Relaxed structures: amorphous SiO2/HfO2 with an oxide layer of 75% Cs and 25% Al

Each slab has the added oxide between SiO2 below and HfO2 above. Learned potentials melted, quenched and relaxed it. DFT then relaxed only its middle, for up to 12 steps.

A slab (Al2Cs6Hf24O102Si24), relaxed in r2SCAN:
158
Lattice="10.5 0 0 0 10.5 0 0 0 30" pbc="T T F"
O 5.556 5.339 5.285
O 2.915 6.08 5.312
O 3.831 10.454 5.325
O 4.749 7.971 5.406
O 6.627 9.704 5.429
O 1.243 9.675 5.56
O 7.293 3.114 5.838
Si 4.431 6.442 5.791
O 9.223 9.119 5.827
O 1.045 4.351 5.946
O 0.517 7.113 5.944
Si 5.069 9.499 5.864
Si 2.395 0.167 6.123
O 1.891 1.73 6.178
O 9.864 2.401 6.249
Si 1.555 5.878 6.202
Si 6.113 4.17 6.284
Si 0.204 8.68 6.336
Si 7.862 9.688 6.505
Si 0.844 2.901 6.682
Si 8.362 2.306 6.815
O 4.822 3.277 6.756
O 8.015 0.734 6.994
O 4.457 6.346 7.405
O 5.171 9.845 7.464
O 6.718 4.893 7.623
O 2.683 10.059 7.61
O 7.599 8.615 7.72
O 1.917 5.953 7.783
O 0.293 8.938 7.943
Si 4.509 2.993 8.336
O 8.348 3.036 8.286
O 0.941 3.118 8.296
Si 4.021 10.445 8.445
O 3.85 1.557 8.535
Si 3.371 5.82 8.468
Si 7.117 3.914 8.866
O 3.652 4.265 8.885
O 5.909 2.866 9.132
O 9.036 7.315 9.274
Si 10.461 8.101 9.306
Si 7.665 8.207 9.286
O 3.558 6.799 9.716
Si 1.189 3.003 9.912
O 6.522 7.228 9.858
O 4.052 9.829 9.905
O 0.971 7.061 9.986
O 7.195 4.741 10.251
O 10.216 9.298 10.325
O 0.194 1.807 10.397
O 7.747 9.425 10.425
O 0.796 4.467 10.484
O 2.589 2.561 10.637
Si 6.613 6.08 11.019
Si 0.941 5.921 11.156
Si 3.704 6.841 11.32
O 1.703 10.143 11.3
Si 9.066 9.474 11.432
Si 3.3 9.886 11.351
Si 0.608 0.84 11.646
O 5.097 6.06 11.652
O 2.388 6.09 11.924
O 3.651 8.379 11.913
Cs 6.586 1.95 12.098
O 9.636 0.32 12.164
O 3.827 0.686 12.154
Si 2.966 2.159 12.236
O 10.248 6.138 12.187
O 7.598 6.272 12.256
O 8.984 8.388 12.589
O 1.419 1.714 12.765
O 3.776 3.206 13.022
Si 8.966 6.795 13.016
O 7.588 2.208 14.547
O 9.101 6.501 14.532
Cs 1.804 7.591 14.819
Cs 10.041 3.701 14.967
Cs 4.908 4.9 15.084
Hf 7.015 1.637 16.225
O 6.753 10.122 16.309
O 4.378 7.597 16.513
O 5.265 2.488 16.56
Cs 0.401 0.202 16.691
O 3.604 10.463 16.697
O 2.215 5.898 16.942
Hf 5.145 9.283 17.058
O 2.258 3.085 17.154
O 8.463 2.426 17.291
Hf 3.69 1.783 17.542
Al 1.629 4.534 17.899
Cs 8.613 6.761 17.855
Hf 3.538 6.674 18.331
O 4.975 5.366 18.62
O 0.001 4.244 18.663
O 5.022 0.916 18.897
O 4.962 8.487 18.923
O 10.17 8.961 18.947
O 2.429 0.943 19.011
O 10.174 1.17 19.14
Hf 8.901 2.789 19.223
O 2.424 8.199 19.302
O 2.284 5.343 19.379
O 7.601 9.109 19.723
Al 9.009 10.184 19.708
O 7.061 3.443 19.787
Hf 3.508 9.921 19.75
O 7.9 1.115 20.012
Hf 5.76 4.951 20.426
O 7.17 6.381 20.372
Hf 0.742 8.426 20.521
Hf 1.077 1.343 20.629
Hf 6.038 1.559 20.561
Hf 0.855 4.657 20.642
Hf 6.242 8.093 20.639
O 2.001 3.042 20.775
O 9.93 3.138 21.038
O 0.014 6.589 20.962
O 4.886 3.119 21.086
O 4.681 6.655 21.071
O 2.094 10.053 21.099
O 5.012 10.131 21.102
O 10.027 10.08 21.168
O 0.767 1.351 22.732
O 6.017 1.351 22.73
O 0.768 4.852 22.734
O 6.018 4.853 22.732
O 0.771 8.346 22.737
O 6.019 8.349 22.733
O 3.49 1.359 22.926
O 8.739 1.35 22.924
O 3.489 4.862 22.928
O 8.741 4.854 22.928
O 3.49 8.357 22.927
O 8.742 8.351 22.927
Hf 4.605 3.11 23.214
Hf 9.855 3.103 23.215
Hf 4.608 6.608 23.216
Hf 9.859 6.603 23.219
Hf 4.605 10.107 23.214
Hf 9.856 10.102 23.215
Hf 2.02 1.358 24.316
Hf 7.268 1.351 24.315
Hf 2.02 4.858 24.32
Hf 7.27 4.852 24.317
Hf 2.022 8.355 24.321
Hf 7.271 8.351 24.317
O 0.724 3.108 24.69
O 3.166 3.109 24.74
O 5.974 3.106 24.688
O 8.415 3.1 24.738
O 0.728 6.602 24.695
O 3.172 6.61 24.747
O 5.978 6.603 24.69
O 8.42 6.603 24.745
O 0.724 10.107 24.689
O 3.166 10.109 24.739
O 5.973 10.105 24.689
O 8.415 10.101 24.739

A slab (Al2Cs6Hf24O102Si24), relaxed in r2SCAN:
158
Lattice="10.5 0 0 0 10.5 0 0 0 30" pbc="T T F"
O 7.792 6.409 5.307
O 9.318 0.576 5.421
O 5.131 6.697 5.415
O 0.735 9.336 5.445
O 4.4 3.028 5.497
O 6.5 4.325 5.46
O 9.634 3.344 5.591
O 7.236 1.981 5.746
O 1.735 3.892 5.683
O 2.828 7.731 5.705
O 10.344 5.91 5.798
Si 6.416 5.857 5.882
Si 8.843 1.992 6.081
Si 5.953 2.95 6.062
O 9.013 8.357 6.061
Si 0.259 4.372 6.202
Si 9.833 9.723 6.157
Si 9.035 6.769 6.263
Si 2.049 9.017 6.302
Si 3.193 3.701 6.411
O 2.794 10.474 6.41
Si 3.943 6.858 6.518
O 3.531 5.275 6.892
O 3.059 2.506 7.533
O 6.294 5.914 7.511
O 9.304 1.963 7.65
O 5.747 2.725 7.651
Si 2.815 0.906 7.762
O 0.318 4.396 7.829
O 8.743 6.346 7.835
O 4.352 7.884 7.754
O 1.593 8.544 7.785
O 9.842 10.011 7.757
Si 10.226 0.905 8.484
O 1.346 0.961 8.453
O 3.918 0.04 8.648
Si 7.461 5.685 8.613
O 7.516 4.09 8.93
Si 4.274 8.957 8.991
Si 6.186 3.119 9.122
O 1.544 6.346 9.183
Si 0.658 4.988 9.286
Si 1.646 7.958 9.305
O 4.95 3.929 9.811
O 7.255 6.76 9.798
O 3.092 8.366 9.93
O 5.612 8.831 9.871
O 9.702 0.936 10.009
O 6.421 1.781 9.979
O 9.814 5.412 10.12
O 1.401 3.87 10.202
O 8.031 9.414 10.349
O 0.61 8.579 10.369
Si 6.972 8.207 10.476
Si 8.83 0.122 11.098
Si 4.82 4.196 11.406
Si 6.257 1.518 11.603
O 5.552 5.601 11.676
Si 9.738 5.758 11.701
Si 1.669 3.844 11.831
O 7.866 1.154 11.939
O 3.289 4.316 11.938
O 6.918 7.729 12.045
Si 0.271 8.604 11.994
O 5.744 3.04 12.14
O 9.756 7.306 12.123
O 8.25 5.288 12.201
O 9.803 9.928 12.195
O 5.322 0.459 12.255
O 0.55 5.028 12.377
Si 6.854 6.132 12.485
O 1.45 2.608 12.755
Cs 4.128 8.528 12.921
O 1.358 8.511 13.116
O 6.496 6.044 14.005
Cs 9.312 2.862 14.125
Cs 3.883 2.262 14.366
Cs 8.296 8.869 14.858
Cs 1.321 6.384 15.303
Al 6.647 5.702 15.686
O 8.359 5.325 15.944
O 5.456 4.576 16.288
O 6.168 7.328 16.293
Cs 1.899 0.025 17.068
O 2.78 4.002 17.427
O 9.137 7.568 17.427
O 9.458 0.151 17.557
Al 4.441 4.473 17.659
Hf 9.018 5.608 17.795
O 8.479 3.583 18.114
Hf 5.771 7.513 18.135
O 4.295 8.819 18.302
O 0.513 5.525 18.395
O 0.599 2.427 18.629
O 4.414 6.016 18.637
O 7.099 5.809 18.656
Hf 9.251 1.792 18.781
Hf 9.298 9.064 18.78
O 7.043 1.629 18.918
O 4.912 3.325 18.938
Hf 1.676 3.997 19.025
O 0.637 8.374 19.046
O 7.311 8.418 19.19
O 3.029 0.473 19.591
Hf 6.97 3.681 19.558
O 8.989 0.17 20.117
O 9.213 5.716 20.089
Hf 3.873 9.285 20.148
Hf 4.118 1.919 20.348
Hf 0.596 6.868 20.29
O 2.215 5.548 20.396
Hf 7.607 6.807 20.504
O 8.556 2.741 20.635
O 5.361 0.045 20.721
Hf 7.218 0.827 20.72
Hf 4.23 5.943 20.708
O 5.353 7.707 20.706
O 2.564 3.034 20.768
O 6.076 5.19 20.847
O 9.264 8.045 20.938
O 2.428 8.091 20.962
O 5.934 2.587 21.069
O 0.5 1.575 22.593
O 3.998 1.576 22.593
O 7.499 1.577 22.595
O 0.5 6.827 22.585
O 4.001 6.828 22.585
O 7.502 6.828 22.587
O 0.501 4.102 22.783
O 3.997 4.102 22.78
O 7.499 4.104 22.783
O 0.5 9.354 22.783
O 4.005 9.355 22.782
O 7.503 9.356 22.779
Hf 2.248 2.985 23.075
Hf 5.748 2.988 23.073
Hf 9.249 2.987 23.074
Hf 2.252 8.239 23.066
Hf 5.753 8.239 23.066
Hf 9.251 8.238 23.069
Hf 0.501 0.322 24.177
Hf 4.003 0.322 24.176
Hf 7.502 0.323 24.176
Hf 0.501 5.575 24.17
Hf 3.999 5.575 24.169
Hf 7.5 5.575 24.17
O 5.746 1.62 24.549
O 9.252 1.618 24.549
O 2.249 6.868 24.538
O 5.75 6.87 24.54
O 9.253 6.868 24.542
O 2.248 1.615 24.551
O 2.251 4.425 24.6
O 5.748 4.429 24.595
O 9.249 4.427 24.598
O 2.253 9.673 24.596
O 5.755 9.676 24.598
O 9.249 9.674 24.601

A slab (Al2Cs6Hf24O102Si24), relaxed in r2SCAN:
158
Lattice="10.5 0 0 0 10.5 0 0 0 30" pbc="T T F"
O 3.676 7.601 5.245
O 3.082 10.198 5.378
O 2.122 2.226 5.541
O 2.661 4.949 5.535
O 5.307 5.463 5.46
O 0.123 4.007 5.736
Si 3.829 6.07 5.842
O 5.762 9.239 5.751
Si 4.127 9.036 5.924
O 0.396 0.261 5.969
O 7.866 4.524 5.994
O 7.292 7.121 5.985
O 8.358 9.813 6.048
Si 1.979 0.696 6.117
O 8.884 2.026 6.094
Si 1.704 3.715 6.098
Si 6.698 5.622 6.341
Si 9.169 3.607 6.419
Si 7.172 8.71 6.417
Si 9.377 0.523 6.547
O 3.804 6.419 7.425
O 4.008 9.13 7.54
O 2.336 0.606 7.712
O 1.901 3.538 7.7
O 6.119 5.39 7.892
O 9.402 3.874 8.004
O 7.287 8.563 8.051
O 9.405 0.626 8.174
O 8.967 6.445 8.287
Si 3.455 10.267 8.536
Si 4.685 5.792 8.616
Si 9.754 5.168 8.909
O 0.86 5.498 8.961
Si 8.414 7.812 8.962
O 9.784 8.734 9.049
O 4.608 0.813 9.058
Si 2.06 4.349 9.067
O 3.635 4.722 9.254
Si 9.517 10.279 9.549
O 4.985 6.855 9.799
O 2.769 9.516 9.797
O 0.238 0.436 10.408
O 1.725 3.449 10.353
O 9.296 4.936 10.434
O 7.892 7.625 10.458
O 5.968 9.658 10.533
Si 5.23 0.571 10.552
O 8.287 10.153 10.558
O 6.069 1.865 10.986
Si 7.217 8.891 11.299
Si 4.872 7.066 11.413
Si 3.051 9.504 11.392
O 4.043 0.265 11.675
Cs 0.299 7.281 11.666
O 3.545 8.006 11.786
Si 0.649 0.489 11.967
Si 1.594 3.3 11.952
O 8.008 3.356 12.009
Si 9.157 4.51 12.016
O 4.654 5.603 12.034
O 6.113 7.791 12.1
O 1.66 9.719 12.22
O 1.575 1.74 12.32
Si 6.698 2.499 12.337
O 0.159 3.89 12.408
O 2.84 3.927 12.753
O 7.852 9.254 12.79
O 9.874 0.504 12.947
O 5.509 3.322 13.088
O 8.908 5.643 13.062
Si 4.328 4.511 13.187
O 7.253 1.294 13.297
Si 8.386 0.105 13.478
O 4.279 5.086 14.648
Cs 5.399 9.595 14.996
O 8.472 10.36 15.042
Cs 7.058 6.291 15.073
Cs 2.042 6.923 15.387
Cs 9.466 3.035 15.534
O 2.773 9.928 15.793
Cs 4.228 2.672 16.262
O 0.013 0.852 16.873
Hf 8.87 10.036 16.983
O 7.451 8.526 17.09
O 0.173 8.673 17.116
Hf 1.599 10.241 17.209
O 7.852 1.15 17.703
O 6.051 4.117 18.507
O 2.526 0.987 18.64
O 2.054 6.511 18.718
O 9.002 6.615 18.739
O 5.428 6.697 18.719
O 9.188 3.49 18.918
O 2.049 9 18.875
O 5.344 9.202 18.942
Hf 7.16 2.548 19.012
Hf 7.153 7.892 18.987
O 9.027 9.237 18.959
O 5.182 1.727 19.108
O 1.901 3.41 19.068
Hf 0.2 7.751 19.066
Hf 3.762 7.721 19.299
Al 0.251 2.763 19.48
Al 3.483 2.294 19.605
O 0.147 1.096 20.084
Hf 5.592 5.136 20.209
Hf 2.024 5.114 20.318
Hf 8.972 5.17 20.298
Hf 5.417 0.073 20.385
Hf 1.999 10.393 20.392
O 7.31 1.089 20.461
O 0.266 6.245 20.507
O 7.248 6.306 20.478
Hf 8.949 10.438 20.498
O 3.768 6.261 20.636
O 3.835 3.752 20.663
O 7.248 3.775 20.793
O 0.265 9.044 20.802
O 7.237 9.066 20.787
O 3.586 1.063 20.912
O 0.232 3.801 20.904
O 3.671 9.033 20.855
O 1.992 4.93 22.487
O 5.494 4.933 22.488
O 8.983 4.931 22.49
O 1.99 10.178 22.482
O 5.49 10.181 22.477
O 8.981 10.18 22.479
O 1.994 2.401 22.675
O 5.491 2.404 22.681
O 8.989 2.405 22.678
O 1.993 7.651 22.678
O 5.495 7.651 22.681
O 8.992 7.651 22.678
Hf 0.242 3.518 22.967
Hf 3.743 3.517 22.969
Hf 7.24 3.521 22.972
Hf 0.241 8.766 22.963
Hf 3.745 8.765 22.962
Hf 7.242 8.767 22.962
Hf 1.992 0.928 24.065
Hf 5.49 0.927 24.065
Hf 8.988 0.93 24.064
Hf 1.993 6.181 24.07
Hf 5.494 6.18 24.075
Hf 8.991 6.181 24.074
O 0.243 4.884 24.442
O 3.742 4.883 24.444
O 0.234 10.133 24.435
O 3.744 10.131 24.435
O 7.237 10.134 24.436
O 0.243 2.074 24.488
O 3.739 2.073 24.494
O 7.24 2.076 24.494
O 7.239 4.884 24.452
O 0.243 7.327 24.493
O 3.743 7.325 24.492
O 7.245 7.329 24.497

A slab (Al2Cs6Hf24O102Si24), relaxed in r2SCAN:
158
Lattice="10.5 0 0 0 10.5 0 0 0 30" pbc="T T F"
O 2.317 4.683 5.154
O 4.77 3.497 5.348
O 10.159 4.002 5.317
O 4.715 6.122 5.425
O 7.372 3.883 5.706
Si 3.841 4.795 5.747
O 1.594 2.268 5.928
Si 1.159 3.825 5.943
O 6.919 7.622 5.958
O 6.469 1.469 6.18
Si 6.066 3.047 6.231
O 2.811 0.039 6.3
Si 8.874 3.632 6.268
O 8.157 9.908 6.301
Si 5.41 7.195 6.435
O 4.389 8.449 6.503
O 8.982 2.022 6.562
O 9.612 7.793 6.715
Si 8.081 8.376 6.842
Si 7.846 0.887 6.857
Si 2.26 1.358 7.077
Si 3.17 9.232 7.194
O 3.602 4.779 7.346
O 1.856 8.238 7.36
O 1.033 4.197 7.529
O 8.996 4.578 7.591
O 5.712 3.369 7.803
Si 0.318 7.854 7.836
O 3.384 2.216 7.889
O 5.585 6.609 7.95
O 1.217 0.791 8.179
Si 4.162 3.597 8.288
O 7.768 0.681 8.443
Si 10.361 4.846 8.443
O 7.567 8.204 8.402
O 0.245 6.421 8.609
O 3.718 9.927 8.57
O 10.392 9.069 8.812
Si 6.351 7.338 9.158
Si 0.949 10.184 9.444
O 7.512 3.395 9.528
Si 7.397 1.763 9.627
O 4.051 3.889 9.87
O 10.419 4.204 9.904
O 5.097 8.172 9.926
O 6.983 6.127 10.041
Si 3.874 9.325 10.041
O 5.903 1.341 10.066
O 2.183 9.252 10.187
Si 7.262 4.596 10.619
O 0.35 0.426 10.738
O 8.443 1.385 10.739
Cs 2.36 6.331 10.762
O 4.3 10.204 11.304
Si 5.334 0.953 11.535
Si 4.443 3.76 11.521
Si 9.728 1.205 11.639
O 6.032 4.176 11.562
Si 10.115 4.23 11.557
O 8.527 4.665 11.604
O 4.377 2.177 11.986
O 10.307 2.658 12.037
O 0.467 5.241 12.37
O 6.499 0.567 12.527
O 3.619 4.666 12.476
O 9.22 0.323 12.887
Si 7.686 0.058 13.581
Cs 9.925 7.692 13.726
Cs 2.271 0.667 13.934
O 7.512 9.068 13.966
O 7.592 1.181 14.733
Cs 6.428 5.411 14.75
Cs 1.939 4.615 15.055
O 8.553 3.402 15.766
Si 7.775 2.017 16.11
O 9.269 5.791 16.279
O 1.384 7.339 16.283
O 1.07 0.297 16.453
O 3.377 2.356 16.541
O 6.298 2.464 16.602
Cs 6.311 9.444 16.708
Si 9.125 4.332 17.004
O 9.249 8.889 16.962
O 3.375 9.561 16.953
O 8.578 1.165 17.204
O 4.739 5.128 17.307
Hf 10.218 7.199 17.345
Al 2.358 8.248 17.437
O 0.051 3.735 17.465
Hf 2.735 0.833 17.579
Hf 4.83 3.167 17.708
Hf 10.118 10.479 17.771
O 8.014 4.445 18.187
O 0.927 8.664 18.519
Al 4.794 6.306 18.605
O 3.339 7.355 18.592
O 4.603 1.242 18.73
O 1.188 1.491 18.668
O 6.197 7.354 18.727
O 0.316 6.062 18.892
O 2.92 3.746 19.241
Hf 0.904 3.344 19.269
O 5.674 3.81 19.52
O 9.009 7.785 19.672
O 9.585 0.13 19.772
O 9.455 3.188 20.011
Hf 7.612 4.015 20.103
Hf 0.387 7.495 20.299
Hf 7.231 7.689 20.337
O 4.505 6.07 20.433
O 4.332 9.505 20.528
Hf 5.375 0.684 20.56
Hf 3.365 7.846 20.646
Hf 4.041 4.069 20.805
O 7.278 2.111 20.957
O 7.214 5.774 21.023
O 1.66 8.932 21.008
O 6.847 9.545 21.032
Hf 9.535 1.45 21.075
O 0.962 2.34 21.117
O 1.721 6.144 21.071
O 4.512 2.245 21.326
O 3.034 0.61 22.665
O 8.285 0.603 22.673
O 3.032 4.111 22.67
O 8.283 4.108 22.673
O 3.027 7.618 22.668
O 8.279 7.607 22.672
O 0.508 0.61 22.86
O 5.759 0.609 22.866
O 0.506 4.111 22.861
O 5.759 4.11 22.867
O 0.503 7.612 22.861
O 5.754 7.61 22.864
Hf 1.623 9.361 23.149
Hf 1.624 2.361 23.151
Hf 6.874 2.359 23.159
Hf 1.62 5.863 23.152
Hf 6.871 5.861 23.158
Hf 6.872 9.359 23.157
Hf 4.287 0.608 24.251
Hf 9.542 0.607 24.253
Hf 4.287 4.109 24.254
Hf 9.539 4.108 24.254
Hf 4.284 7.611 24.252
Hf 9.537 7.609 24.254
O 2.995 2.362 24.622
O 8.248 2.361 24.628
O 2.992 5.865 24.623
O 8.245 5.861 24.627
O 2.994 9.366 24.623
O 8.245 9.358 24.63
O 0.188 2.358 24.674
O 5.435 2.359 24.68
O 0.185 5.86 24.677
O 5.432 5.86 24.68
O 0.187 9.36 24.677
O 5.435 9.357 24.679

A slab (Al2Cs6Hf24O102Si24), relaxed in r2SCAN:
158
Lattice="10.5 0 0 0 10.5 0 0 0 30" pbc="T T F"
O 1.498 8.148 5.282
O 4.139 8.991 5.412
O 9.318 9.075 5.384
O 3.448 6.298 5.702
O 6.758 9.815 5.652
Si 2.994 7.885 5.886
Si 0.307 8.926 6.074
O 0.81 10.486 6.177
Si 5.265 9.789 6.338
Si 8.231 9.89 6.311
O 5.073 0.924 6.513
O 8.931 0.849 6.702
O 4.364 3.748 6.743
O 0.397 2.699 6.955
Si 3.603 5.219 6.963
Si 0.012 1.104 7.065
Si 4.455 2.186 7.35
O 2.082 4.79 7.394
O 2.952 1.601 7.548
O 2.825 8.132 7.493
O 10.45 8.149 7.492
O 5.263 8.869 7.716
O 8.076 9.159 7.744
Si 1.056 3.74 8.063
O 4.382 6.175 8.071
O 8.307 6.559 8.163
Si 9.045 8.014 8.321
Si 4.171 7.804 8.352
O 0.596 0.721 8.563
O 5.297 2.321 8.749
Si 2.056 1.378 8.881
O 6.665 4.502 8.864
O 10.365 4.466 8.87
O 1.797 2.927 9.275
Si 7.575 5.767 9.346
Si 5.719 3.535 9.738
O 4.007 7.998 9.925
O 9.186 8.378 9.888
O 2.773 0.545 10.032
O 6.604 6.797 10.142
O 8.704 5.427 10.449
Si 9.948 4.378 10.47
O 4.683 4.458 10.647
Cs 7.18 0.28 11.024
O 6.455 3.002 11.123
O 9.263 3.106 11.223
O 0.773 4.766 11.325
Si 4.073 8.232 11.523
Si 9.453 8.251 11.487
Si 3.039 0.447 11.634
O 0.273 7.374 11.675
O 4.224 9.831 11.748
Si 6.736 6.865 11.763
Si 5.616 4.154 12.005
O 3.678 1.818 12.15
O 8.097 7.619 12.179
O 5.445 7.716 12.222
O 9.656 9.696 12.155
O 2.824 7.577 12.264
O 6.588 5.388 12.416
O 0.145 1.461 12.486
O 1.865 10.356 12.502
Si 9.544 2.569 12.792
Si 1.029 4.594 12.924
Si 1.32 7.495 12.923
Si 0.317 10.406 13.168
O 2.286 3.701 13.306
O 4.869 3.723 13.338
Si 3.546 2.705 13.525
O 10.189 3.913 13.529
O 1.279 6.025 13.651
O 8.374 2.053 13.775
O 0.875 8.657 13.881
O 10.336 0.333 14.65
O 3.633 1.976 14.896
Cs 5.093 9.78 14.929
Al 8.926 1.108 15.349
O 7.717 10.418 15.763
Cs 6.23 3.028 15.947
Cs 9.121 5.429 16.131
Cs 2.642 5.095 16.363
Cs 1.821 10.215 16.439
O 9.228 2.21 16.69
O 6.253 8.1 16.835
Al 7.771 9.02 16.833
O 9.282 8.14 16.939
O 0.769 3.772 18.598
O 7.545 3.828 18.65
O 0.751 6.524 18.571
O 4.069 6.525 18.577
O 7.693 9.203 18.647
O 0.742 1.289 18.658
O 4.152 1.289 18.676
O 7.485 1.345 18.702
Hf 9.359 2.4 18.73
O 4.128 3.759 18.695
O 7.699 6.626 18.711
O 3.999 9.019 18.673
Hf 5.864 7.713 18.814
O 0.786 9.028 18.808
Hf 9.497 7.779 18.924
Hf 2.406 2.43 19.169
Hf 5.856 2.447 19.223
Hf 2.408 7.695 19.192
Hf 0.62 5.072 20.177
Hf 4.172 5.149 20.205
Hf 7.694 5.171 20.174
Hf 4.152 10.324 20.215
Hf 0.616 10.411 20.246
Hf 7.632 10.415 20.233
O 9.38 1.017 20.293
O 5.877 6.226 20.343
O 9.472 6.253 20.397
O 2.41 0.976 20.541
O 2.402 6.211 20.537
O 5.851 1.012 20.602
O 9.421 3.718 20.568
O 5.89 8.969 20.559
O 2.385 3.695 20.702
O 5.869 3.743 20.725
O 9.385 9.013 20.65
O 2.446 8.961 20.753
O 0.651 4.875 22.349
O 4.134 10.118 22.348
O 4.151 4.871 22.352
O 7.632 4.874 22.353
O 0.649 10.126 22.354
O 7.654 10.12 22.353
O 4.143 2.342 22.535
O 7.639 2.348 22.541
O 0.649 7.598 22.541
O 4.147 7.594 22.543
O 0.644 2.352 22.551
O 7.651 7.598 22.551
Hf 2.397 3.465 22.832
Hf 5.889 3.467 22.836
Hf 9.392 3.463 22.834
Hf 2.398 8.716 22.834
Hf 5.897 8.709 22.832
Hf 9.401 8.717 22.84
Hf 0.645 0.879 23.937
Hf 4.141 0.878 23.929
Hf 7.642 0.881 23.932
Hf 0.649 6.131 23.931
Hf 4.146 6.127 23.936
Hf 7.645 6.127 23.938
O 2.399 4.838 24.303
O 5.891 4.835 24.314
O 9.394 4.838 24.3
O 2.393 10.087 24.309
O 5.892 10.087 24.296
O 9.399 10.089 24.311
O 2.399 2.03 24.36
O 5.889 2.028 24.36
O 9.387 2.028 24.359
O 2.396 7.28 24.361
O 5.896 7.277 24.363
O 9.401 7.277 24.363

A slab (Al2Cs6Hf24O102Si24), relaxed in r2SCAN:
158
Lattice="10.5 0 0 0 10.5 0 0 0 30" pbc="T T F"
O 9.98 6.447 5.157
O 8.835 9.25 5.178
O 1.002 4.284 5.503
O 8.344 1.584 5.584
Si 9.176 7.733 5.795
O 3.7 4.014 5.92
O 8.813 4.104 5.898
O 4.013 0.08 5.958
O 2.123 1.965 6.024
Si 10.143 5.045 5.997
O 7.734 7.048 5.987
O 5.351 8.254 5.951
Si 8.335 0.041 6.106
O 6.27 3.27 6.169
Si 2.203 3.553 6.329
Si 7.845 2.907 6.42
O 1.362 9.98 6.382
O 6.756 10.362 6.446
O 5.545 5.747 6.539
Si 2.582 0.539 6.611
Si 5.262 9.753 6.575
Si 5.084 4.227 6.737
Si 6.294 7.138 6.668
O 10.095 8.07 7.092
O 9.394 0.018 7.362
Si 0.196 9.522 7.447
O 10.331 5.324 7.599
O 1.98 3.914 7.917
O 7.871 2.614 8.034
O 2.798 0.661 8.21
O 6.611 7.559 8.216
O 4.989 9.603 8.162
O 4.756 4.007 8.306
Si 0.583 4.335 8.646
O 10.26 2.956 8.819
O 0.914 9.46 8.896
Si 5.744 8.619 9.167
Si 8.786 2.592 9.39
Si 2.069 10.486 9.456
Si 4.791 4.168 9.95
Cs 8.919 6.837 9.954
O 6.678 9.593 10.041
O 0.819 4.942 10.117
O 4.779 7.719 10.098
O 1.419 1.224 10.224
O 8.824 1.202 10.217
O 5.768 5.422 10.427
O 3.066 9.7 10.423
O 8.378 3.755 10.457
O 3.287 4.426 10.52
O 5.238 2.767 10.612
Si 1.877 4.463 11.306
Si 5.489 6.82 11.293
Si 6.58 9.695 11.685
Si 8.775 0.922 11.847
Si 1.292 1.395 11.816
O 6.67 7.844 11.829
O 6.714 1.035 11.857
O 1.428 3.028 12.024
Si 3.372 9.73 12.027
Si 5.746 2.382 12.144
Si 8.282 3.818 12.133
O 10.425 0.625 12.243
O 4.987 9.756 12.266
O 8.194 9.882 12.25
O 1.843 5.618 12.41
O 2.523 0.568 12.533
O 6.708 3.679 12.511
O 4.592 6.396 12.541
O 8.818 2.346 12.689
O 2.691 8.455 12.727
O 8.981 5.069 12.767
Al 2.993 6.769 13.044
Cs 10.119 7.92 13.13
O 4.755 2.242 13.348
O 2.819 6.493 14.759
Cs 5.831 5.011 15.016
Cs 0.117 4.664 15.16
Cs 2.995 1.601 15.285
Cs 7.671 0.428 15.432
O 9.789 8.929 15.681
Si 2.816 7.227 16.167
O 2.685 8.915 16.189
O 4.243 7.079 16.93
O 1.432 6.886 16.96
Hf 0.581 8.992 16.975
O 5.066 0.399 17.302
O 0.708 0.422 17.398
Hf 4.2 9.179 17.681
O 10.335 5.045 18.62
O 6.019 5.086 18.627
O 5.785 8.268 18.621
O 10.329 8.167 18.689
O 2.934 2.585 18.787
O 3.033 0.027 18.896
O 2.915 5.384 18.869
O 6.632 2.231 18.963
O 9.787 2.207 19.032
O 2.964 8.007 18.966
Hf 1.229 1.379 19.075
Hf 4.703 1.456 19.095
Hf 1.137 6.4 19.112
Hf 4.674 6.396 19.146
Al 8.195 1.551 19.544
O 8.206 10.303 19.823
Hf 6.483 4.035 20.328
Hf 9.898 4.001 20.331
O 5.048 10.423 20.328
Hf 2.915 3.992 20.437
Hf 6.433 8.985 20.415
Hf 9.805 9.032 20.419
O 0.955 10.355 20.376
O 8.19 4.988 20.465
Hf 2.758 9.216 20.506
O 1.17 5.14 20.747
O 1.245 2.589 20.82
O 4.629 2.602 20.816
O 4.672 5.133 20.754
O 4.724 7.827 20.896
O 1.164 7.851 20.869
O 8.169 7.94 20.894
O 8.163 2.53 20.969
O 2.921 3.745 22.538
O 6.426 3.75 22.54
O 9.923 3.746 22.534
O 2.936 8.999 22.545
O 6.432 9.001 22.55
O 9.927 8.996 22.547
O 2.927 1.223 22.735
O 6.428 1.226 22.741
O 9.928 1.222 22.729
O 2.927 6.476 22.732
O 6.427 6.476 22.74
O 9.928 6.475 22.733
Hf 1.176 2.34 23.019
Hf 4.676 2.341 23.026
Hf 8.179 2.341 23.022
Hf 1.178 7.591 23.027
Hf 4.679 7.593 23.032
Hf 8.179 7.595 23.032
Hf 2.924 5.005 24.119
Hf 6.426 5.006 24.124
Hf 9.925 5.005 24.117
Hf 2.929 10.257 24.127
Hf 6.429 10.258 24.131
Hf 9.929 10.259 24.125
O 1.174 3.716 24.488
O 4.675 3.715 24.493
O 8.176 3.717 24.491
O 1.176 6.155 24.548
O 1.181 8.967 24.496
O 4.679 8.969 24.501
O 8.179 8.968 24.504
O 1.176 0.909 24.55
O 4.676 0.908 24.555
O 8.182 0.909 24.552
O 4.673 6.155 24.555
O 8.178 6.156 24.552
